Relaxed structures from a DFT study of these cases:
- an O vacancy with added N near the interface of amorphous Al2O3 on amorphous InGaZn4O7
- an O vacancy near the interface of amorphous Al2O3 on amorphous InGaZn4O7

They can include metastable forms and reference structures, such as a clean host or a free molecule. Learned potentials proposed many of the starting structures, and made any amorphous part.

A periodic cell (Al52Ga11In11NO154Zn44, charge +3), relaxed in r2SCAN:
273
Lattice="11 0 0 0 11 0 0 0 25.5228" pbc="T T T"
O 2.198 0.285 0.033
Al 3.631 1.325 0.047
Zn 3.591 4.314 0.072
Zn 0.571 1.306 0.173
O 5.529 3.835 0.162
Zn 2.414 6.815 0.155
O 8.584 7.752 0.199
Al 10.693 4.565 0.337
Zn 10.555 7.88 0.446
Zn 5.108 8.633 0.395
Ga 6.662 0.484 0.519
O 7.011 9.713 0.604
In 7.585 5.829 0.672
O 3.209 8.762 0.745
Zn 8.64 2.315 1.381
O 3.008 5.576 1.432
O 6.025 7.203 1.457
O 3.951 1.887 1.705
O 10.444 1.563 1.824
O 6.9 1.351 2.131
O 7.784 3.974 2.06
O 10.855 4.461 2.134
O 0.81 7.617 2.134
In 5.742 3.17 2.247
In 7.752 8.456 2.156
Zn 4.464 6.516 2.365
Zn 1.337 5.736 2.501
Zn 2.334 8.858 2.524
O 8.677 6.597 2.593
Zn 10.653 10.902 2.757
Ga 3.061 0.95 3.025
O 9.529 9.366 3.05
O 1.671 10.675 2.99
Zn 0.351 2.783 3.166
O 4.9 4.847 3.273
In 8.986 4.801 3.621
Zn 10.47 7.677 3.553
O 3.784 7.924 3.585
O 6.969 9.627 3.691
O 4.416 10.99 3.823
Zn 6.382 0.637 3.881
O 2.169 2.384 3.884
Zn 5.201 9.071 4.32
O 5.516 2.478 4.412
O 1.945 5.462 4.401
In 3.454 3.877 4.601
O 10.264 3.397 4.733
Zn 5.859 5.709 4.718
Ga 8.665 10.014 4.691
O 10.31 0.21 4.814
O 0.96 8.458 4.884
O 9.959 6.363 5.038
Zn 2.584 7.282 4.994
Zn 1.137 10.402 4.958
O 7.622 4.967 5.276
O 6.478 7.371 5.407
O 7.657 0.384 5.501
Zn 4.338 0.595 5.674
In 0.399 4.89 5.754
Ga 8.228 6.857 5.903
Zn 9.406 1.558 5.955
O 4.675 4.706 6.029
O 8.983 8.712 5.983
O 2.447 0.245 6.15
In 6.475 3.261 6.165
O 4.994 9.708 6.215
Zn 1.385 1.712 6.635
In 10.898 8.119 6.647
O 1.832 3.586 6.689
O 3.207 7.679 6.779
Zn 5.221 7.873 6.848
Zn 6.564 10.664 7.005
O 5.403 1.422 7.092
O 8.244 2.537 7.158
Zn 2.958 9.616 7.294
O 0.579 6.25 7.414
O 10.758 1.519 7.611
O 8.71 6.83 7.745
Zn 4.624 5.084 7.927
O 0.967 9.408 7.872
O 6.227 4.08 8.188
Zn 2.325 6.838 8.252
O 5.541 6.772 8.38
Zn 4.166 1.27 8.551
Zn 9.718 2.923 8.56
Ga 1.934 3.736 8.555
Zn 7.026 2.412 8.74
O 6.819 9.624 8.661
Zn 0.191 10.98 8.711
Zn 7.256 5.687 8.81
Zn 10.207 5.756 8.861
O 3.935 10.262 8.936
O 3.053 5.117 9.053
In 8.654 8.541 9.066
O 2.617 2.158 9.179
O 0.332 4.063 9.371
O 8.743 4.54 9.375
Zn 5.886 8.124 9.651
O 9.588 10.272 9.726
O 5.66 1.641 9.932
O 2.527 7.626 10.001
O 8.531 2.126 10.098
O 10.411 7.244 10.14
Zn 5.565 10.66 10.236
O 7.541 7.248 10.304
O 1.161 0.14 10.474
In 2.642 9.655 10.504
Ga 8.488 0.428 10.758
Zn 3.386 5.352 11.014
Ga 1.016 7.297 11.028
Ga 8.389 3.815 11.109
In 2.248 1.79 11.269
Zn 0.307 4.434 11.327
Ga 5.433 2.753 11.353
O 6.575 4.201 11.396
O 7.083 10.448 11.377
Zn 10.747 10.104 11.532
O 3.764 3.467 11.619
O 5.252 7.523 11.589
O 3.986 10.898 11.551
Zn 8.873 7.016 11.709
O 9.555 5.091 11.87
N 4.906 6.403 11.925
O 1.616 5.796 12.023
O 1.151 8.84 12.008
O 0.541 2.71 12.123
O 9.524 0.398 12.31
O 9.391 8.664 12.632
O 8.357 2.751 12.835
Zn 6.449 5.434 12.939
Zn 7.978 9.898 13.021
O 5.574 1.747 13.092
Ga 10.055 2.038 13.137
Al 4.224 0.437 13.195
O 2.887 1.558 13.358
O 7.977 6.363 13.675
Zn 10.951 8.503 13.714
Zn 4.149 3.2 13.841
Zn 9.605 5.33 13.843
O 2.984 7.445 13.911
Al 1.908 6.021 13.959
Ga 7.065 2.477 14.112
Zn 1.432 2.676 14.137
O 2.606 4.386 14.202
O 0.216 6.624 14.312
O 4.167 10.108 14.346
O 0.091 1.249 14.395
O 10.387 3.724 14.426
O 6.168 4.11 14.412
O 6.07 8.186 14.387
O 7.132 10.549 14.598
O 1.167 9.634 14.721
Zn 4.662 6.983 14.765
Al 2.803 9.003 14.803
Al 7.568 7.422 15.073
Al 5.692 9.735 15.336
Al 0.288 10.971 15.501
O 7.748 1.856 15.706
O 4.212 2.907 15.852
O 9.09 7.779 15.888
O 9.65 10.38 15.924
Al 8.059 0.138 15.967
O 4.398 5.515 15.999
Al 10.67 3.686 16.142
Al 2.892 4.25 16.099
Al 6.091 4.796 16.094
O 1.917 5.944 16.069
O 1.402 3.142 16.226
Al 0.276 6.65 16.15
O 6.749 6.426 16.256
O 3.249 8.501 16.434
O 5.297 0.097 16.598
O 10.183 5.362 16.679
O 6.55 8.956 16.773
O 0.916 0.425 16.997
O 7.506 4.142 16.982
O 0.403 8.202 17.043
Al 9.774 8.949 16.985
Al 4.723 1.722 17.05
O 9.801 2.756 17.288
Al 1.556 1.896 17.549
Al 7.921 2.419 17.543
Al 3.471 6.251 17.5
O 7.73 0.178 17.738
Al 8.656 5.321 17.654
Al 2.037 8.666 17.747
O 3.104 4.531 17.909
Al 6.432 7.47 17.859
O 3.233 1.484 17.968
Al 6.114 10.273 18.046
O 6.041 2.429 18.069
O 5.033 6.463 18.402
O 7.788 6.561 18.577
O 2.447 7.178 18.573
O 9.45 9.435 18.661
O 2.281 9.994 18.84
O 1.052 2.876 18.919
O 5.901 8.796 19.078
O 8.701 1.934 19.202
Al 10.167 3.028 19.17
O 9.217 4.566 19.18
Al 8.952 0.162 19.288
Al 3.364 0.319 19.292
O 5.137 0.174 19.36
Al 2.491 4.08 19.512
Al 5.719 3.06 19.688
O 6.454 4.649 20.042
O 1.142 5.254 20.025
O 3.929 3.04 20.127
Al 5.197 5.889 20.09
O 0.718 8.378 20.124
Al 9.988 8.495 20.063
O 10.68 0.25 20.242
Al 8.167 5.599 20.205
Al 2.007 6.937 20.305
Al 1.194 10.105 20.413
O 9.315 6.987 20.478
O 3.565 5.542 20.61
Al 5.014 8.612 20.599
O 7.75 10.749 20.558
O 2.443 0.392 20.796
Al 6.127 0.332 20.943
O 10.55 3.009 20.984
O 3.281 8.308 20.96
O 5.946 2.072 21.136
O 5.851 7.126 21.187
Al 0.557 4.383 21.427
Al 10.764 1.401 21.692
O 9.531 9.176 21.651
O 5.28 9.951 21.677
Al 4.316 2.601 21.863
O 2.16 3.773 22.052
O 8.346 5.545 22.052
O 1.809 6.599 22.119
Al 9.016 7.295 22.203
Al 8.409 10.454 22.236
O 0.948 10.048 22.351
O 9.239 1.098 22.519
Al 3.278 5.317 22.502
Al 2.362 0.294 22.584
Al 2.944 8.059 22.727
O 3.987 1.117 22.767
O 4.72 4.074 22.814
O 6.827 0.318 22.96
O 1.087 1.585 22.957
O 10.77 4.827 22.968
O 7.62 7.935 23.016
Al 5.965 7.209 23.102
O 4.192 6.83 23.152
O 10.412 7.488 23.298
O 7.557 3.366 23.403
Al 8.951 4.569 23.352
Al 10.615 9.303 23.387
Al 5.062 10.533 23.406
Al 7.905 1.646 23.54
O 3.25 9.83 23.494
Al 0.781 6.347 23.643
Al 1.653 3.24 23.77
O 8.958 9.938 23.907
Al 6.047 4.205 24.004
O 2.306 5.091 24.11
O 5.755 8.859 24.113
O 6.515 5.875 24.239
O 1.9 7.864 24.187
Al 7.712 8.87 24.576
O 3.029 2.7 24.745
Al 2.118 9.544 25.014
O 5.061 0.39 25.103
O 0.402 3.144 25.099
O 9.079 4.725 25.135
O 0.297 9.543 25.099
O 8.023 1.453 25.269
O 0.375 6.13 25.438

A periodic cell (Al52Ga11In11NO154Zn44, charge +3), relaxed in r2SCAN:
273
Lattice="11 0 0 0 11 0 0 0 25.5228" pbc="T T T"
O 2.194 0.305 0.063
Al 3.631 1.342 0.063
Zn 3.588 4.358 0.069
Zn 0.569 1.329 0.184
O 5.532 3.888 0.178
Zn 2.367 6.872 0.24
O 8.582 7.763 0.201
Al 10.694 4.589 0.36
Zn 10.556 7.904 0.441
Zn 5.108 8.645 0.387
Ga 6.664 0.507 0.501
O 7.013 9.734 0.6
In 7.571 5.838 0.656
O 3.219 8.796 0.78
Zn 8.636 2.322 1.399
O 3.013 5.595 1.458
O 6.032 7.216 1.473
O 3.977 1.875 1.723
O 10.441 1.568 1.839
O 6.9 1.368 2.114
O 7.778 4.007 2.059
O 0.843 7.625 2.129
In 7.765 8.48 2.136
O 10.853 4.489 2.163
In 5.734 3.198 2.261
Zn 4.48 6.51 2.393
Zn 1.355 5.745 2.558
O 8.709 6.646 2.637
Zn 2.367 8.862 2.584
Zn 10.722 10.905 2.766
Ga 3.063 0.956 3.045
O 9.551 9.388 3.008
O 1.691 10.663 3.063
Zn 0.335 2.788 3.17
O 4.873 4.855 3.349
Zn 10.47 7.666 3.536
In 8.956 4.824 3.634
O 3.811 7.909 3.64
O 6.976 9.642 3.699
Zn 6.345 0.623 3.838
O 2.162 2.412 3.836
O 4.413 10.997 3.861
O 5.589 2.467 4.369
Zn 5.279 8.955 4.419
O 1.944 5.495 4.458
Ga 8.702 10.024 4.641
O 10.197 3.364 4.736
In 3.387 3.878 4.653
O 10.328 0.189 4.815
Zn 5.748 5.753 4.842
O 0.953 8.4 4.891
O 9.954 6.333 5.081
Zn 2.628 7.325 5.097
Zn 1.119 10.352 5.08
O 7.569 5.018 5.278
O 7.733 0.472 5.399
O 6.363 7.39 5.586
Zn 4.305 0.529 5.722
In 0.377 4.837 5.758
Zn 9.457 1.576 5.928
Ga 8.154 6.862 5.911
O 8.92 8.678 5.885
In 6.477 3.238 6.139
O 4.663 4.611 6.09
O 2.457 0.194 6.231
O 5.113 9.765 6.197
In 10.784 7.979 6.611
O 1.83 3.562 6.651
O 3.33 7.749 6.874
Zn 6.677 10.795 6.913
Zn 1.515 1.638 6.988
O 5.421 1.445 7.062
O 8.216 2.47 7.157
Zn 5.386 8.176 7.25
O 0.605 6.178 7.435
Zn 2.793 9.589 7.47
O 10.7 1.472 7.59
O 8.726 6.846 7.741
O 0.814 9.409 7.65
Zn 4.682 5.081 7.962
O 6.291 4.049 8.187
Zn 2.355 6.795 8.235
O 6.713 9.536 8.408
Ga 1.985 3.805 8.51
O 5.615 6.729 8.493
Zn 4.242 1.187 8.594
Zn 9.745 2.868 8.584
Zn 0.045 10.843 8.654
Zn 6.998 2.342 8.767
Zn 7.338 5.622 8.812
O 2.55 2.075 8.885
Zn 10.261 5.727 8.92
O 3.9 10.268 8.991
O 3.124 5.103 9.099
In 8.39 8.486 9.128
O 0.394 3.996 9.389
O 8.803 4.473 9.352
O 9.472 10.169 9.674
O 5.703 1.424 9.932
O 2.397 7.683 9.896
O 8.534 2.054 10.071
Zn 5.665 10.188 10.056
O 10.408 7.166 10.218
O 1.14 10.96 10.296
O 7.538 7.066 10.384
Zn 5.532 7.173 10.362
In 2.802 9.572 10.724
Ga 8.502 0.378 10.802
In 2.151 1.681 10.993
Ga 1.044 7.247 11.04
Ga 8.404 3.695 11.118
Zn 3.433 5.136 11.21
O 4.784 8.719 11.271
O 7.119 10.325 11.308
Ga 5.393 2.505 11.386
O 6.572 3.959 11.365
Zn 0.389 4.377 11.358
Zn 10.734 9.983 11.424
O 3.681 3.202 11.462
Zn 8.968 6.943 11.721
O 3.53 0.268 11.784
O 9.597 4.951 11.832
N 4.947 6.139 11.89
O 1.659 5.754 12.028
O 1.155 8.802 12.028
O 0.69 2.639 12.127
O 9.688 0.404 12.195
O 9.388 8.666 12.608
Zn 6.48 5.364 12.802
O 8.435 2.662 12.856
Zn 4.758 7.775 13.042
Zn 7.725 9.591 13.014
O 5.624 1.645 13.109
Ga 10.157 1.973 13.116
Al 4.133 0.517 13.403
O 8.022 6.248 13.607
Zn 10.99 8.582 13.694
Zn 9.68 5.271 13.79
O 3.002 7.516 13.862
Al 1.972 6.059 14.003
Ga 7.103 2.438 14.106
Zn 1.543 2.689 14.136
Zn 4.302 3.258 14.076
O 6.356 8.332 14.093
O 3.167 1.661 14.22
O 2.708 4.417 14.197
O 0.189 6.672 14.192
O 6.172 4.094 14.321
O 4.231 9.966 14.323
O 0.209 1.208 14.365
O 10.525 3.697 14.377
O 7.198 10.661 14.576
O 1.239 9.607 14.821
Al 2.857 8.903 14.944
Al 7.581 7.324 14.982
Al 5.793 9.779 15.266
Al 0.361 10.979 15.533
O 7.803 1.905 15.737
O 9.083 7.794 15.827
O 1.772 5.988 15.936
O 9.705 10.402 15.926
Al 8.13 0.193 15.956
O 4.32 5.688 15.999
Al 0.14 6.723 16.031
O 4.574 3.242 16.137
Al 10.75 3.759 16.108
Al 2.916 4.451 16.121
Al 5.888 4.778 16.06
O 1.485 3.237 16.239
O 6.748 6.399 16.195
O 5.324 0.158 16.547
O 10.1 5.398 16.569
O 3.185 8.386 16.586
O 6.439 8.921 16.689
O 0.883 0.542 17.043
O 7.401 4.168 16.972
Al 9.725 8.962 16.974
Al 4.832 1.784 17.106
O 0.33 8.192 17.06
O 9.84 2.857 17.249
Al 3.529 6.512 17.413
Al 1.616 1.998 17.534
Al 7.951 2.517 17.527
Al 8.588 5.332 17.572
O 7.744 0.072 17.709
Al 6.428 7.465 17.789
Al 1.913 8.642 17.838
O 3.28 1.53 17.93
O 3.038 4.741 17.908
Al 6.101 10.265 17.985
O 6.157 2.355 18.189
O 5.04 6.533 18.425
O 7.801 6.6 18.529
O 2.429 7.192 18.63
O 9.463 9.444 18.661
O 2.209 10.055 18.81
O 1.095 2.948 18.918
O 8.772 1.923 19.117
Al 10.2 3.071 19.126
O 9.192 4.581 19.117
O 5.957 8.818 19.055
O 5.104 0.149 19.324
Al 8.945 0.16 19.251
Al 3.34 0.345 19.253
Al 2.512 4.191 19.493
Al 5.752 3.105 19.721
O 3.947 3.117 20.093
O 6.468 4.701 20.054
O 1.138 5.294 20.074
Al 5.199 5.935 20.089
O 0.724 8.415 20.121
Al 9.992 8.517 20.06
Al 8.183 5.623 20.167
O 10.675 0.263 20.256
Al 2.018 6.962 20.339
Al 1.177 10.149 20.42
O 9.307 7.013 20.46
O 3.573 5.584 20.636
Al 5.037 8.652 20.57
O 7.753 10.801 20.554
O 2.451 0.42 20.785
Al 6.111 0.356 20.884
O 10.549 3.029 20.956
O 3.3 8.349 20.969
O 5.91 2.084 21.149
O 5.857 7.169 21.19
Al 0.579 4.366 21.438
Al 10.751 1.427 21.682
O 9.527 9.194 21.65
O 5.291 9.989 21.665
Al 4.26 2.644 21.85
O 8.386 5.551 22.036
O 2.198 3.77 22.066
O 1.83 6.641 22.145
Al 9.026 7.306 22.195
Al 8.406 10.486 22.231
O 0.957 10.067 22.353
O 9.236 1.129 22.521
Al 3.294 5.347 22.519
Al 2.36 0.32 22.578
Al 2.964 8.093 22.743
O 3.967 1.156 22.77
O 4.721 4.097 22.819
O 6.835 0.334 22.989
O 1.075 1.61 22.957
O 10.802 4.815 22.983
O 7.636 7.94 23.021
Al 5.974 7.236 23.093
O 4.206 6.855 23.163
O 10.429 7.498 23.289
O 7.561 3.391 23.408
Al 8.968 4.584 23.352
Al 10.619 9.319 23.378
Al 5.072 10.575 23.394
Al 7.904 1.669 23.545
O 3.256 9.861 23.505
Al 0.803 6.362 23.657
Al 1.652 3.263 23.789
O 8.967 9.955 23.903
Al 6.048 4.226 24.003
O 2.307 5.109 24.118
O 5.765 8.881 24.108
O 6.523 5.895 24.229
O 1.926 7.883 24.218
Al 7.714 8.892 24.567
O 3.024 2.724 24.775
Al 2.128 9.569 25.032
O 5.059 0.416 25.097
O 0.406 3.166 25.127
O 9.086 4.75 25.138
O 0.304 9.556 25.096
O 8.036 1.48 25.273
O 0.375 6.151 25.448

A periodic cell (Al52Ga11In11NO154Zn44, charge +4, net moment 1 μB), relaxed in r2SCAN:
273
Lattice="11 0 0 0 11 0 0 0 25.5228" pbc="T T T"
O 2.211 0.265 0.033
Al 3.637 1.312 0.031
Zn 3.573 4.276 0.058
Zn 0.577 1.274 0.174
O 5.508 3.783 0.15
Zn 2.45 6.805 0.159
O 8.61 7.749 0.221
Al 10.712 4.532 0.335
Zn 10.58 7.86 0.447
Zn 5.132 8.634 0.421
Ga 6.671 0.476 0.512
O 7.033 9.709 0.618
In 7.615 5.829 0.684
O 3.228 8.745 0.747
Zn 8.648 2.321 1.365
O 3.025 5.549 1.424
O 6.047 7.197 1.473
O 3.93 1.904 1.689
O 10.448 1.555 1.824
O 6.89 1.361 2.12
O 7.78 3.966 2.062
O 10.866 4.434 2.136
O 0.826 7.606 2.141
In 5.731 3.163 2.225
In 7.77 8.45 2.174
Zn 4.477 6.5 2.352
Zn 1.344 5.721 2.479
Zn 2.348 8.848 2.516
O 8.694 6.587 2.598
Zn 10.671 10.896 2.752
Ga 3.069 0.949 3.009
O 1.69 10.668 2.972
O 9.549 9.364 3.065
Zn 0.361 2.764 3.167
O 4.92 4.832 3.265
In 9.002 4.787 3.612
Zn 10.489 7.672 3.557
O 3.805 7.914 3.577
O 6.991 9.618 3.711
Zn 6.411 0.62 3.848
O 4.437 10.985 3.787
O 2.171 2.361 3.917
Zn 5.19 9.107 4.292
O 1.956 5.456 4.383
O 5.438 2.455 4.464
In 3.471 3.877 4.605
O 10.279 3.384 4.748
Zn 5.902 5.717 4.675
Ga 8.712 10.025 4.699
O 10.365 0.222 4.818
O 0.993 8.473 4.879
Zn 1.196 10.416 4.934
O 9.969 6.356 5.023
Zn 2.595 7.266 4.97
O 7.639 4.949 5.261
O 7.703 0.436 5.433
O 6.534 7.368 5.384
Zn 4.388 0.692 5.62
In 0.411 4.915 5.744
Zn 9.425 1.621 5.905
Ga 8.275 6.866 5.903
O 4.689 4.763 6.014
O 9.049 8.73 6.005
O 2.504 0.279 6.133
In 6.474 3.305 6.164
O 5 9.73 6.213
Zn 1.366 1.741 6.481
O 1.847 3.604 6.659
Zn 5.207 7.824 6.734
In 10.981 8.194 6.667
O 3.206 7.686 6.756
Zn 6.61 10.721 6.931
O 5.433 1.441 7.119
O 8.23 2.543 7.151
Zn 3.065 9.649 7.237
O 0.584 6.292 7.404
O 10.786 1.579 7.56
O 8.688 6.825 7.747
Zn 4.613 5.112 7.917
O 1.073 9.454 7.926
O 6.219 4.125 8.197
Zn 2.342 6.854 8.247
O 5.488 6.836 8.376
Zn 4.177 1.284 8.543
Zn 9.686 2.949 8.522
Ga 1.908 3.698 8.522
O 7.01 9.764 8.55
Zn 0.218 0.058 8.665
Zn 6.984 2.422 8.713
Zn 7.215 5.758 8.84
Zn 10.191 5.769 8.812
O 3.022 5.101 9.019
In 8.718 8.566 9.028
O 4.07 10.174 8.995
O 2.633 2.155 9.184
O 0.311 4.073 9.342
Zn 5.93 8.38 9.342
O 8.715 4.578 9.363
O 9.623 10.318 9.697
O 5.626 1.712 9.963
O 2.523 7.588 10.028
O 8.494 2.155 10.078
O 10.385 7.266 10.102
O 7.453 7.375 10.27
O 1.15 0.187 10.445
In 2.585 9.668 10.423
Zn 5.484 10.77 10.375
Ga 8.463 0.437 10.691
Zn 3.146 5.263 10.975
Ga 0.974 7.319 11.026
Ga 8.352 3.839 11.068
In 2.249 1.802 11.282
Zn 0.211 4.445 11.298
O 7.059 10.47 11.348
Ga 5.399 2.84 11.366
O 6.54 4.296 11.397
Zn 10.729 10.164 11.486
O 3.846 0.022 11.556
O 3.721 3.52 11.615
Zn 8.825 7.088 11.648
O 5.083 7.618 11.678
O 9.471 5.151 11.859
O 1.528 5.799 12.026
N 4.774 6.573 12.022
O 1.143 8.888 11.952
O 0.52 2.73 12.093
O 9.477 0.446 12.274
O 9.383 8.731 12.534
O 8.332 2.825 12.845
Zn 6.696 5.367 12.991
Zn 7.988 9.949 12.994
O 5.562 1.789 13.084
Ga 10.027 2.068 13.107
Al 4.188 0.518 13.204
O 2.897 1.666 13.444
Zn 10.925 8.587 13.644
O 7.985 6.484 13.742
Zn 9.602 5.397 13.828
Zn 4.172 3.256 13.937
O 2.91 7.459 13.905
Al 1.819 6.039 14.032
Ga 7.049 2.49 14.124
Zn 1.391 2.752 14.12
O 2.651 4.426 14.229
O 0.108 6.729 14.222
O 4.157 10.151 14.286
O 0.036 1.307 14.396
O 10.441 3.796 14.389
O 6.128 4.143 14.385
O 5.942 8.127 14.45
O 1.131 9.718 14.643
O 7.116 10.484 14.59
Al 2.753 9.077 14.701
Zn 4.458 7.131 15.095
Al 7.468 7.439 15.208
Al 5.648 9.718 15.325
Al 0.254 0.014 15.485
O 7.722 1.82 15.694
O 1.645 5.87 15.938
O 9.635 10.361 15.898
Al 8.035 0.101 15.955
O 4.476 3.094 16.012
O 9.086 7.729 15.968
Al 10.672 3.714 16.124
Al 2.765 4.375 16.147
Al 5.921 4.659 16.145
Al 0.053 6.707 16.072
O 1.414 3.13 16.232
O 4.259 5.586 16.177
O 6.665 6.329 16.315
O 3.261 8.605 16.325
O 5.319 0.069 16.599
O 10.066 5.346 16.634
O 6.588 8.88 16.757
O 0.895 0.429 16.985
O 7.424 4.075 16.997
O 0.412 8.215 16.999
Al 9.786 8.966 17.002
Al 4.792 1.716 17.104
O 9.803 2.752 17.255
Al 1.57 1.88 17.549
Al 7.939 2.384 17.549
Al 8.584 5.255 17.643
O 7.745 0.114 17.729
Al 2.068 8.634 17.666
Al 3.622 6.088 17.829
O 3.257 1.453 17.936
Al 6.465 7.401 17.912
O 3.006 4.468 17.986
Al 6.138 10.22 18.044
O 6.106 2.33 18.159
O 5.155 6.344 18.579
O 7.827 6.524 18.617
O 2.512 7.18 18.552
O 9.467 9.401 18.682
O 2.28 9.952 18.793
O 1.058 2.81 18.952
O 5.894 8.739 19.067
O 8.742 1.879 19.181
Al 10.182 2.991 19.159
O 9.217 4.511 19.158
Al 8.974 0.117 19.298
Al 3.373 0.263 19.257
O 5.144 0.11 19.354
Al 2.475 3.993 19.624
Al 5.784 3.005 19.744
O 1.146 5.248 20.025
O 6.529 4.575 20.141
O 0.735 8.345 20.112
Al 10.005 8.444 20.073
O 10.695 0.219 20.247
O 3.978 2.994 20.153
Al 8.231 5.548 20.227
Al 5.277 5.799 20.267
Al 1.998 6.934 20.305
Al 1.205 10.073 20.391
O 9.383 6.921 20.51
O 3.593 5.5 20.63
Al 5.026 8.562 20.609
O 7.76 10.706 20.558
O 2.47 0.338 20.772
Al 6.134 0.27 20.937
O 10.534 3.006 20.983
O 3.295 8.264 20.957
O 5.982 2.005 21.177
O 5.89 7.113 21.254
Al 0.52 4.397 21.426
Al 10.762 1.391 21.678
O 9.536 9.133 21.651
O 5.294 9.902 21.684
Al 4.362 2.547 21.887
O 2.138 3.76 22.001
O 8.358 5.522 22.077
O 1.814 6.579 22.121
Al 9.032 7.268 22.227
Al 8.424 10.422 22.242
O 0.973 9.998 22.339
O 9.24 1.076 22.505
Al 3.271 5.289 22.508
Al 2.373 0.251 22.563
Al 2.953 8.031 22.732
O 3.998 1.068 22.767
O 4.731 4.047 22.808
O 1.099 1.552 22.923
O 6.844 0.265 22.982
O 10.77 4.806 22.985
O 7.645 7.906 23.059
O 4.199 6.797 23.168
Al 5.978 7.199 23.155
O 10.43 7.465 23.319
O 7.559 3.34 23.412
Al 8.954 4.54 23.374
Al 10.641 9.277 23.392
Al 5.077 10.495 23.414
Al 7.909 1.616 23.536
O 3.264 9.795 23.494
Al 1.645 3.203 23.738
Al 0.794 6.321 23.658
O 8.992 9.922 23.91
Al 6.052 4.181 24.016
O 2.297 5.047 24.091
O 5.767 8.836 24.135
O 1.914 7.833 24.197
O 6.522 5.848 24.271
Al 7.744 8.866 24.595
O 3.032 2.67 24.701
Al 2.137 9.525 25.015
O 5.066 0.367 25.109
O 0.408 3.107 25.086
O 0.321 9.525 25.103
O 9.09 4.695 25.153
O 8.04 1.435 25.267
O 0.398 6.099 25.455
